Relaxed structures from a DFT study of an O dangling bond (backed by one Ge) near the interface of GeO2 on Ge(001) (model 2)

They can include metastable forms and reference structures, such as a clean host or a free molecule. Learned potentials proposed many of the starting structures, and made any amorphous part.

A periodic cell (Ge248H7O128, net moment 1 μB), relaxed in HSE06:
383
Lattice="11.3532 11.3532 0 -11.3532 11.3532 0 -0.3471 0.6245 28.2975" pbc="T T T"
O -0.238 2.512 0.091
O -0.244 13.859 0.085
Ge -6.764 15.679 0.107
Ge 4.579 15.696 0.117
O -5.122 8.187 0.156
O 6.23 8.169 0.155
O 0.681 8.392 0.197
Ge -3.705 13.036 0.193
Ge 7.65 13.037 0.189
O 0.664 19.739 0.186
O 4.021 9.82 0.332
O -7.369 9.802 0.359
O -1.503 10.162 0.893
O 9.847 10.157 0.91
O -1.807 4.51 1.032
O -1.798 15.86 1.044
Ge 5.217 8.967 1.345
Ge 2.904 5.702 1.405
Ge -6.142 8.972 1.353
Ge 2.902 17.07 1.411
Ge -0.29 9.013 1.544
Ge 5.864 14.189 1.55
Ge -0.285 20.366 1.546
Ge -2.948 5.726 1.641
Ge -2.648 11.341 1.63
Ge 8.704 11.343 1.633
Ge -5.49 14.183 1.557
Ge -2.94 17.081 1.645
Ge 2.241 12.102 1.733
Ge 0.388 13.79 1.747
Ge 0.386 2.44 1.755
Ge -9.106 12.116 1.762
Ge 1.381 4.412 2.84
Ge -7.235 7.292 2.844
Ge 4.114 7.288 2.834
Ge -4.453 10.157 2.818
Ge 6.901 10.154 2.816
Ge 1.378 15.767 2.833
Ge -1.545 7.316 2.856
Ge 4.191 12.995 2.94
Ge -1.538 18.671 2.861
Ge -10.07 10.228 3.004
Ge 1.279 10.227 2.999
Ge -7.157 13 2.962
Ge -1.426 1.498 3.121
Ge -1.423 12.852 3.118
Ge -4.377 15.748 3.071
Ge 6.973 15.747 3.072
Ge -0.09 5.854 4.239
Ge -0.089 17.205 4.241
Ge 5.54 5.916 4.349
Ge -8.64 8.7 4.304
Ge -3.033 8.691 4.268
Ge 2.711 8.697 4.298
Ge 8.323 8.691 4.268
Ge 5.57 11.536 4.345
Ge -2.894 2.992 4.41
Ge 2.801 3.107 4.374
Ge -5.812 5.914 4.353
Ge -5.778 11.535 4.356
Ge -2.892 14.345 4.409
Ge 2.801 14.456 4.361
Ge -0.087 11.481 4.572
Ge 11.264 11.479 4.574
Ge 1.29 7.273 5.721
Ge 4.155 10.092 5.745
Ge 1.292 18.624 5.723
Ge 1.387 1.636 5.8
Ge -1.466 4.449 5.753
Ge 4.152 4.511 5.814
Ge -4.357 7.285 5.767
Ge 6.996 7.285 5.765
Ge -7.196 10.092 5.752
Ge -1.612 10.054 5.798
Ge 9.741 10.053 5.8
Ge -4.361 12.947 5.791
Ge 6.988 12.946 5.787
Ge 1.388 12.991 5.796
Ge -1.465 15.801 5.753
Ge 4.15 15.858 5.809
Ge -0.062 3.036 7.2
Ge -2.921 5.853 7.16
Ge 2.705 5.894 7.205
Ge -5.777 8.695 7.193
Ge -0.15 8.654 7.176
Ge 5.575 8.696 7.188
Ge -8.587 11.536 7.188
Ge -2.964 11.518 7.216
Ge 2.766 11.537 7.184
Ge 8.386 11.518 7.214
Ge -5.776 14.4 7.185
Ge -0.061 14.389 7.199
Ge 5.575 14.398 7.185
Ge -2.921 17.206 7.159
Ge 2.706 17.243 7.205
Ge -0.148 20.005 7.177
Ge -1.51 1.596 8.59
Ge -4.349 4.453 8.593
Ge 1.321 4.45 8.64
Ge -1.528 7.241 8.626
Ge 4.154 7.285 8.612
Ge -4.376 10.117 8.634
Ge 1.288 10.122 8.551
Ge 6.976 10.116 8.632
Ge -7.19 12.97 8.606
Ge -1.507 12.951 8.591
Ge 4.162 12.968 8.607
Ge -4.347 15.806 8.594
Ge 1.321 15.802 8.642
Ge -1.529 18.593 8.624
Ge 4.154 18.634 8.613
Ge 1.291 21.472 8.555
Ge -2.963 8.662 10.025
Ge 2.714 8.723 9.97
Ge -0.094 11.532 10.026
Ge -5.778 11.57 10.026
Ge 5.574 11.567 10.027
Ge -2.93 14.381 9.995
Ge 8.42 14.378 9.994
Ge -5.78 17.202 10.036
Ge 5.572 17.2 10.039
Ge -2.963 20.015 10.023
Ge 2.716 20.071 9.975
Ge -0.094 22.885 10.025
Ge -0.11 5.843 10.06
Ge -8.607 14.376 10.051
Ge 2.744 14.373 10.053
Ge -0.111 17.195 10.06
Ge 1.344 7.292 11.406
Ge -7.225 10.139 11.38
Ge -1.523 10.077 11.41
Ge 4.125 10.138 11.38
Ge -4.366 13.01 11.428
Ge 6.984 13.007 11.429
Ge 1.342 18.639 11.41
Ge -1.523 21.429 11.408
Ge -1.541 4.41 11.454
Ge -4.389 7.274 11.48
Ge -10.031 12.956 11.473
Ge 1.321 12.953 11.477
Ge -7.183 15.783 11.489
Ge -1.54 15.766 11.46
Ge 4.17 15.779 11.49
Ge -4.388 18.626 11.478
Ge -5.869 8.725 12.832
Ge -0.084 8.662 12.827
Ge 5.481 8.718 12.826
Ge -2.986 11.508 12.753
Ge 8.369 11.506 12.75
Ge -0.083 20.016 12.827
Ge -0.114 3.024 12.892
Ge -2.97 5.817 12.879
Ge 2.755 5.905 12.86
Ge -8.565 11.533 12.86
Ge 2.787 11.531 12.863
Ge -5.754 14.389 12.947
Ge -0.115 14.375 12.896
Ge 5.591 14.38 12.95
Ge -2.967 17.177 12.883
Ge 2.75 17.248 12.864
Ge -1.46 7.193 14.234
Ge 1.38 10.054 14.211
Ge -4.446 10.174 14.188
Ge 6.905 10.167 14.173
Ge -1.59 12.866 14.183
Ge 9.769 12.864 14.18
Ge -1.454 18.55 14.242
Ge 1.378 21.412 14.209
Ge 1.315 4.525 14.262
Ge -7.135 12.892 14.341
Ge 1.323 15.858 14.274
Ge 4.101 18.693 14.343
Ge 4.112 7.336 14.353
Ge 4.213 12.885 14.353
Ge -4.37 15.831 14.423
Ge 6.981 15.82 14.417
Ge -3.105 8.556 15.387
Ge -3.099 19.923 15.384
Ge -0.053 11.499 15.496
Ge -0.041 22.863 15.501
Ge 8.393 14.249 15.635
Ge -2.963 14.258 15.64
Ge 2.776 14.42 15.586
Ge -8.562 14.452 15.552
Ge -0.115 5.853 15.806
Ge -5.521 6.283 15.765
Ge 2.664 8.693 15.815
Ge 5.622 11.444 15.842
Ge -0.106 17.198 15.803
Ge -5.505 17.647 15.79
Ge 2.659 20.051 15.815
Ge -5.735 11.46 15.85
O -4.245 7.435 16.128
O -4.223 18.798 16.143
H -7.715 15.312 16.503
H 3.624 15.288 16.527
Ge 1.203 1.783 16.783
O -2.52 9.355 16.831
O 8.819 9.432 16.799
Ge 1.176 13.105 16.823
Ge -1.248 3.988 16.943
Ge -1.25 15.346 16.949
Ge -0.986 10.088 17.227
Ge 7.053 12.944 17.191
Ge -4.315 12.97 17.202
Ge -0.983 21.461 17.238
Ge 1.041 7.47 17.296
Ge -7.329 10.128 17.262
Ge 4.033 10.118 17.261
Ge 1.033 18.824 17.294
O 5.22 17.554 17.434
O 0.05 2.923 17.522
O 5.258 6.207 17.467
O 0.028 14.263 17.542
O 0.013 8.788 17.884
O -0.025 20.12 17.872
O 5.923 14.07 18.032
O -5.437 14.096 18.057
O -2.148 4.263 18.436
Ge -8.765 11.91 18.366
Ge 2.586 11.868 18.392
O -2.156 15.672 18.428
O -6.801 8.915 18.476
O 4.573 8.915 18.475
O -1.38 11.263 18.466
O 9.974 11.255 18.499
O 1.632 6.625 18.743
Ge -6.088 7.345 18.767
Ge 5.288 7.355 18.801
O 1.621 17.995 18.753
Ge -3.003 11.809 18.907
Ge 8.346 11.799 18.921
O -4.028 10.37 18.962
O 7.324 10.362 18.998
O -7.992 13.337 19.115
O 3.36 13.329 19.072
O -9.76 11.013 19.505
Ge 4.997 13.738 19.474
Ge -6.356 13.763 19.504
O -4.587 7.718 19.593
O 1.718 10.91 19.588
O 6.77 7.733 19.662
O 4.385 6.414 19.977
O 4.381 17.753 19.952
Ge -1.541 4.265 20.062
Ge -1.578 15.672 20.064
O -0.626 5.744 20.249
O -5.678 12.304 20.188
O 5.654 12.284 20.184
H -2.838 12.51 20.249
H 8.503 12.528 20.249
Ge 1.116 5.925 20.265
Ge -4.094 9.245 20.269
Ge 7.253 9.27 20.333
O -0.642 17.136 20.273
Ge 1.102 17.29 20.271
O -0.568 2.879 20.494
O 1.805 4.318 20.538
O -0.636 14.266 20.497
O 1.767 15.671 20.529
O 5.124 15.002 20.643
O -6.252 15.019 20.688
O -2.976 4.05 21.007
O -2.535 9.012 20.986
O -3.027 15.476 20.991
Ge -10.288 11.275 21.14
O -2.54 20.428 21.053
Ge 1.057 11.255 21.161
Ge 4.989 16.649 21.153
Ge -6.392 16.671 21.201
O -0.655 11.017 21.297
Ge 0.906 3.073 21.407
Ge 0.855 14.431 21.385
O -0.633 22.403 21.383
O 1.607 12.882 21.484
O 1.505 6.931 21.635
O -5.026 9.981 21.574
O 6.299 10 21.624
O -9.709 12.869 21.57
O 1.535 18.264 21.652
Ge -5.644 11.593 21.771
Ge 5.641 11.599 21.781
O -4.885 5.84 21.883
O -9.571 9.982 22.038
O -4.926 17.2 21.972
Ge -1.643 9.904 22.191
O 1.659 10.018 22.213
O -7.397 8.302 22.322
O 3.875 8.382 22.344
Ge -1.627 21.29 22.271
Ge -3.514 4.915 22.407
Ge -3.532 16.283 22.439
O 3.815 16.741 22.434
O 3.772 5.445 22.465
O -7.189 11.318 22.51
O 4.066 11.354 22.46
Ge 2.91 6.941 22.669
Ge 2.958 18.232 22.658
Ge -8.041 9.848 22.814
O -4.858 12.76 22.768
O 6.418 12.773 22.781
O -2.164 5.902 22.875
Ge 3.231 9.91 22.921
O -2.177 17.257 22.918
O 0.521 3.617 23.013
O 0.47 14.938 23.005
O -0.985 8.606 23.14
O -0.971 19.941 23.148
O -2.583 10.938 23.244
O 8.793 10.96 23.334
O 7.437 15.234 23.735
Ge -2.008 7.355 23.809
O -3.889 15.215 23.756
Ge -2.019 18.724 23.831
O -3.655 7.939 23.996
O 0.752 11.567 24.04
O -3.656 19.33 24.002
Ge -4.599 13.701 24.198
Ge 6.702 13.735 24.19
O -10.75 11.045 24.266
O 2.579 7.059 24.382
H -10.004 10.444 24.421
O 2.653 18.332 24.376
O -8.347 9.762 24.552
Ge 0.95 3.284 24.664
O 3.099 9.835 24.664
O 2.593 14.148 24.742
Ge 0.934 14.671 24.655
O -8.749 14.084 24.755
Ge -2.837 11.205 24.945
Ge 8.453 11.239 25.019
O -3.425 12.837 25.16
O 7.84 12.868 25.179
O -5.972 14.104 25.18
O 5.352 14.201 25.178
O -1.121 7.049 25.254
O -1.153 18.434 25.296
O 0.727 4.813 25.436
O 5.119 8.09 25.391
Ge -7.982 8.236 25.363
O -6.234 8.181 25.378
Ge 3.373 8.259 25.389
Ge -4.518 8.499 25.408
Ge 6.814 8.501 25.417
O 0.688 16.209 25.391
O -0.075 2.127 25.468
O -0.055 13.509 25.52
O -4.136 10.203 25.561
O 7.144 10.215 25.58
Ge 0.192 11.781 25.706
Ge -11.243 11.767 25.762
O -1.381 11.034 25.915
Ge -7.513 14.089 25.975
Ge 3.817 14.137 25.974
O 9.84 11.166 26.085
Ge -0.569 5.695 26.172
Ge -0.591 17.067 26.184
O -1.96 4.699 26.543
O -1.97 16.058 26.553
O -3.825 7.573 26.709
O -3.815 18.934 26.709
O 2.565 8.151 26.917
O 1.314 11.285 26.933
O 2.527 19.533 26.872
O -10.088 11.353 27.011
O -7.529 12.651 26.976
O 3.814 12.685 26.955
O -7.799 15.48 26.994
O 3.511 15.506 27.017
H -4.706 13.172 27.211
H 6.637 13.169 27.216
O 0.145 6.405 27.584
O 0.163 17.742 27.592
O -5.973 17.441 27.688
O 5.346 17.474 27.68
Ge -8.679 11.784 27.993
Ge 2.688 11.774 27.957
Ge -2.171 3.875 28.076
Ge 1.318 7.618 28.057
Ge -2.176 15.229 28.085
Ge 1.32 18.978 28.051
Ge -4.735 7.238 28.162
Ge -4.72 18.583 28.16

A periodic cell (Ge248H7O128, charge -1), relaxed in HSE06:
383
Lattice="11.3532 11.3532 0 -11.3532 11.3532 0 -0.3471 0.6245 28.2975" pbc="T T T"
O -0.217 2.509 0.09
O -0.217 13.851 0.053
Ge -6.738 15.648 0.118
Ge 4.606 15.687 0.098
O 6.291 8.132 0.165
O -5.078 8.187 0.168
O 0.789 8.395 0.222
Ge -3.675 13.017 0.186
Ge 7.671 13.024 0.181
O 0.682 19.712 0.184
O 4.067 9.797 0.286
O -7.353 9.783 0.382
O -1.481 10.128 0.875
O 9.866 10.138 0.916
O -1.798 4.48 1.052
O -1.763 15.829 1.063
Ge 5.231 8.93 1.311
Ge 2.909 5.636 1.445
Ge -6.115 8.955 1.361
Ge 2.921 17.05 1.399
Ge -0.245 9.002 1.528
Ge 5.885 14.179 1.539
Ge -0.266 20.344 1.542
Ge -2.928 5.716 1.637
Ge -2.616 11.317 1.614
Ge 8.711 11.322 1.627
Ge -5.464 14.153 1.562
Ge 2.282 12.059 1.651
Ge 0.429 13.754 1.707
Ge -2.906 17.057 1.651
Ge 0.395 2.419 1.758
Ge -9.088 12.102 1.762
Ge -7.221 7.274 2.837
Ge -1.512 7.305 2.841
Ge 4.126 7.262 2.822
Ge -4.426 10.147 2.817
Ge 6.904 10.127 2.8
Ge 1.392 15.741 2.814
Ge 1.394 4.367 2.877
Ge 4.198 12.973 2.907
Ge -1.517 18.653 2.866
Ge -10.055 10.214 3.001
Ge 1.309 10.229 2.983
Ge -7.138 12.98 2.967
Ge -1.42 1.479 3.117
Ge -1.391 12.838 3.096
Ge -4.355 15.728 3.07
Ge 6.986 15.74 3.066
Ge -0.075 5.84 4.241
Ge -0.065 17.186 4.236
Ge 5.559 5.902 4.342
Ge -8.623 8.687 4.3
Ge -3.004 8.678 4.259
Ge 2.729 8.687 4.282
Ge 8.335 8.679 4.261
Ge 5.581 11.525 4.325
Ge 2.819 14.436 4.342
Ge -2.882 2.983 4.404
Ge 2.82 3.073 4.394
Ge -5.799 5.903 4.351
Ge -5.758 11.519 4.358
Ge -2.866 14.326 4.4
Ge -0.061 11.475 4.56
Ge 11.275 11.465 4.57
Ge 1.305 7.269 5.715
Ge 4.167 10.086 5.734
Ge -1.45 15.791 5.75
Ge 1.306 18.613 5.721
Ge 1.395 1.615 5.806
Ge -1.457 4.441 5.752
Ge 4.167 4.504 5.811
Ge -4.34 7.279 5.759
Ge 7.008 7.275 5.76
Ge 9.748 10.043 5.796
Ge -7.182 10.081 5.751
Ge -1.592 10.051 5.789
Ge -4.343 12.94 5.788
Ge 6.994 12.937 5.776
Ge 1.403 12.987 5.791
Ge 4.159 15.844 5.8
Ge -0.052 3.029 7.197
Ge -2.91 5.848 7.159
Ge 2.718 5.89 7.201
Ge -0.135 8.65 7.172
Ge -5.761 8.688 7.189
Ge 5.585 8.692 7.181
Ge -8.576 11.525 7.19
Ge -2.948 11.512 7.214
Ge 2.779 11.531 7.179
Ge 8.393 11.513 7.208
Ge -5.762 14.396 7.184
Ge -0.047 14.384 7.198
Ge 5.584 14.391 7.181
Ge -2.909 17.2 7.154
Ge 2.72 17.233 7.202
Ge -0.139 19.998 7.173
Ge -1.504 1.595 8.585
Ge 1.328 4.449 8.636
Ge -4.342 4.452 8.591
Ge -1.519 7.241 8.623
Ge -7.187 7.278 8.609
Ge 4.162 7.285 8.609
Ge -4.368 10.116 8.632
Ge 1.297 10.122 8.55
Ge 6.979 10.116 8.628
Ge -7.186 12.971 8.604
Ge -1.498 12.951 8.592
Ge 4.167 12.966 8.606
Ge -4.34 15.808 8.593
Ge 1.327 15.802 8.643
Ge -1.525 18.594 8.624
Ge 1.295 21.471 8.553
Ge -2.925 3.026 9.991
Ge -8.627 8.724 9.966
Ge -2.955 8.664 10.025
Ge 2.721 8.723 9.97
Ge -0.087 11.533 10.027
Ge -5.776 11.572 10.023
Ge 5.578 11.566 10.028
Ge -2.925 14.385 9.995
Ge -5.773 17.206 10.037
Ge 5.584 17.204 10.039
Ge -2.959 20.02 10.024
Ge -0.09 22.889 10.024
Ge -0.102 5.841 10.058
Ge -8.604 14.38 10.053
Ge 2.749 14.375 10.055
Ge -0.108 17.198 10.06
Ge 1.349 7.294 11.405
Ge -7.224 10.145 11.382
Ge -1.522 10.083 11.412
Ge 4.123 10.143 11.384
Ge -4.37 13.018 11.423
Ge 6.991 13.012 11.424
Ge 1.342 18.659 11.395
Ge -1.524 21.442 11.412
Ge -1.537 4.414 11.456
Ge -4.381 7.282 11.486
Ge -10.036 12.966 11.477
Ge 1.321 12.959 11.48
Ge -7.18 15.79 11.491
Ge -1.546 15.777 11.464
Ge 4.176 15.788 11.486
Ge -4.389 18.637 11.483
Ge -2.994 11.518 12.748
Ge -5.86 8.74 12.838
Ge -0.084 8.664 12.824
Ge 5.478 8.727 12.838
Ge 8.369 11.519 12.762
Ge 2.755 17.28 12.838
Ge -0.083 20.028 12.824
Ge -0.12 3.032 12.907
Ge -2.96 5.823 12.884
Ge 2.762 5.916 12.867
Ge -8.571 11.542 12.86
Ge 2.784 11.536 12.869
Ge -0.123 14.383 12.895
Ge 5.601 14.389 12.94
Ge -2.97 17.194 12.894
Ge -5.755 14.398 12.95
Ge -1.45 7.198 14.243
Ge 1.363 10.061 14.212
Ge -4.442 10.193 14.202
Ge 6.892 10.189 14.184
Ge -1.615 12.882 14.184
Ge 9.748 12.887 14.209
Ge 1.317 15.902 14.231
Ge -1.458 18.578 14.249
Ge 1.365 21.43 14.214
Ge 1.319 4.539 14.266
Ge -7.137 12.895 14.342
Ge 4.222 12.9 14.341
Ge 4.098 18.712 14.339
Ge 4.1 7.358 14.373
Ge 6.982 15.83 14.417
Ge -4.387 15.854 14.432
Ge -3.096 8.567 15.391
Ge -3.11 19.948 15.399
Ge -0.082 11.506 15.484
Ge 2.787 14.478 15.514
Ge -0.065 22.868 15.518
Ge -2.979 14.286 15.647
Ge -8.565 14.454 15.55
Ge 8.37 14.274 15.679
Ge -0.091 5.874 15.824
Ge -5.524 6.295 15.754
Ge 2.65 8.722 15.832
Ge -0.1 17.217 15.789
Ge -5.521 17.67 15.819
Ge 2.663 20.081 15.809
Ge -5.739 11.48 15.87
Ge 5.613 11.468 15.862
O -4.25 7.45 16.117
O -4.21 18.793 16.142
H -7.717 15.306 16.509
H 3.615 15.319 16.496
Ge 1.183 13.153 16.698
Ge 1.204 1.78 16.783
O -2.503 9.345 16.839
O 8.774 9.466 16.827
Ge -1.231 4.009 16.947
Ge -1.243 15.367 16.934
Ge 7.06 12.926 17.244
Ge -4.35 13.029 17.223
Ge 1.048 7.497 17.346
Ge -7.323 10.131 17.287
Ge -0.989 10.116 17.259
Ge 4.004 10.161 17.279
Ge 1.045 18.845 17.269
Ge -1.009 21.463 17.261
O 5.227 17.542 17.424
O 0.041 2.909 17.522
O 5.258 6.249 17.502
O 0.039 14.275 17.486
O -0.047 20.111 17.846
O 0.007 8.812 17.911
O -5.469 14.149 18.088
Ge 2.542 11.964 18.291
O 5.984 13.939 18.26
O -2.091 4.337 18.445
Ge -8.766 11.924 18.386
O -2.125 15.69 18.424
O -6.817 8.884 18.475
O 4.514 8.94 18.476
O -1.447 11.285 18.474
O 9.966 11.186 18.584
O 1.657 18.072 18.741
O 1.635 6.674 18.804
Ge -6.085 7.32 18.77
Ge 5.261 7.404 18.836
O -4.116 10.395 18.898
Ge -3.068 11.824 18.905
O 3.303 13.451 18.923
Ge 8.364 11.815 18.964
O 7.179 10.514 19.118
O -8.016 13.367 19.124
O 1.369 11.216 19.346
O -9.786 11.056 19.521
Ge -6.389 13.813 19.541
O -4.576 7.712 19.573
Ge 4.893 13.649 19.596
O 6.721 7.837 19.697
O 4.359 6.471 20.013
O 4.404 17.713 19.955
Ge -1.503 4.311 20.078
Ge -1.544 15.698 20.061
Ge -4.093 9.261 20.204
O -5.711 12.34 20.2
O -0.614 17.173 20.242
Ge 1.132 17.34 20.243
O -0.597 5.788 20.305
H -2.903 12.472 20.275
H 8.518 12.615 20.252
Ge 1.145 5.992 20.352
Ge 7.116 9.38 20.43
O 5.109 12.132 20.418
O 1.82 15.726 20.414
O -0.526 2.929 20.519
O -0.582 14.311 20.502
O 1.839 4.378 20.604
O 5.08 14.944 20.727
O -6.329 15.07 20.725
O -2.482 9.097 20.819
O -2.969 4.058 20.964
O -3.008 15.464 20.961
Ge 1.139 11.327 21.075
O -2.632 20.56 21.059
Ge -10.285 11.309 21.169
Ge 4.979 16.607 21.175
Ge 0.946 14.497 21.328
Ge -6.434 16.732 21.251
Ge 0.938 3.119 21.449
O -0.545 11.045 21.397
O -0.623 22.426 21.424
O -5.021 9.975 21.522
O 1.686 12.953 21.481
O -9.697 12.9 21.607
O 1.554 18.294 21.643
O 1.51 6.991 21.726
O 6.13 9.981 21.744
O 2.19 10.139 21.695
Ge -5.611 11.593 21.767
O -4.895 5.786 21.914
O -9.532 10.018 22.039
Ge 5.395 11.542 22.042
O -4.912 17.197 21.952
Ge -1.613 9.893 22.108
O -7.383 8.31 22.33
Ge -1.642 21.308 22.282
Ge -3.503 4.87 22.398
Ge -3.532 16.261 22.412
O 3.799 16.742 22.445
O 3.784 5.576 22.541
O -7.13 11.319 22.558
O -4.802 12.765 22.736
O 6.436 12.773 22.73
Ge 2.965 18.244 22.665
O -2.157 5.873 22.838
Ge 2.867 7.041 22.847
Ge -8.013 9.862 22.829
O 3.673 8.57 22.875
O 0.673 15.133 22.926
O -2.162 17.226 22.865
O -0.985 8.557 23.027
O 0.56 3.645 23.065
O -2.653 10.867 23.12
O -0.973 19.911 23.068
O 4.118 11.408 23.182
Ge 2.846 10.175 23.366
O 8.82 10.956 23.391
O -3.876 15.203 23.744
O 7.54 15.158 23.72
Ge -1.98 7.325 23.763
Ge -1.98 18.683 23.79
O 1.262 11.052 23.869
O -3.624 7.901 23.986
O -3.61 19.282 24.014
Ge -4.518 13.659 24.192
Ge 6.722 13.693 24.168
O 0.578 22.3 24.301
O 2.69 18.341 24.392
H -10.001 10.38 24.45
Ge 1.013 14.611 24.549
O 2.536 6.924 24.575
O -8.331 9.765 24.564
Ge 0.998 3.262 24.704
O 2.68 14.122 24.707
Ge -2.692 11.168 24.838
O -8.698 14.058 24.766
O 3.059 9.774 25.113
Ge 8.451 11.199 25.07
O -3.296 12.798 25.102
O 0.043 13.281 25.096
O -1.05 7.006 25.179
O 7.806 12.813 25.211
O -5.897 14.003 25.197
O 5.42 14.262 25.174
O -1.034 18.352 25.196
Ge 0.493 11.589 25.319
Ge -7.931 8.245 25.372
O -6.179 8.249 25.382
Ge 6.843 8.429 25.428
Ge -4.446 8.513 25.401
O -0.034 2.078 25.459
O 5.182 7.93 25.463
Ge 3.427 8.137 25.503
O 0.715 16.031 25.485
O 0.765 4.744 25.556
O 7.168 10.142 25.618
O -3.972 10.191 25.559
O -1.127 10.885 25.553
Ge -11.235 11.723 25.78
Ge -7.449 14.047 25.975
Ge 3.88 14.137 25.951
O 9.842 11.161 26.138
Ge -0.549 5.686 26.174
Ge -0.545 17.004 26.154
O -1.957 4.711 26.549
O -1.968 16.066 26.556
O -3.788 7.565 26.707
O -3.739 18.887 26.723
O 1.349 11.37 26.843
O 2.581 19.528 26.885
O -10.064 11.323 27.022
O -7.495 12.612 26.983
O 3.905 12.705 26.96
O -7.73 15.439 26.992
O 3.551 15.508 26.993
O 2.749 7.876 27.108
H -4.666 13.154 27.198
H 6.655 13.158 27.21
O 0.195 17.732 27.547
O 0.081 6.448 27.598
O -5.9 17.374 27.727
O 5.361 17.488 27.675
Ge 2.739 11.733 27.854
Ge -8.655 11.763 27.998
Ge 1.346 18.959 28.032
Ge -2.153 3.867 28.072
Ge 1.344 7.55 28.109
Ge -2.152 15.22 28.081
Ge -4.705 7.235 28.154
Ge -4.665 18.545 28.159
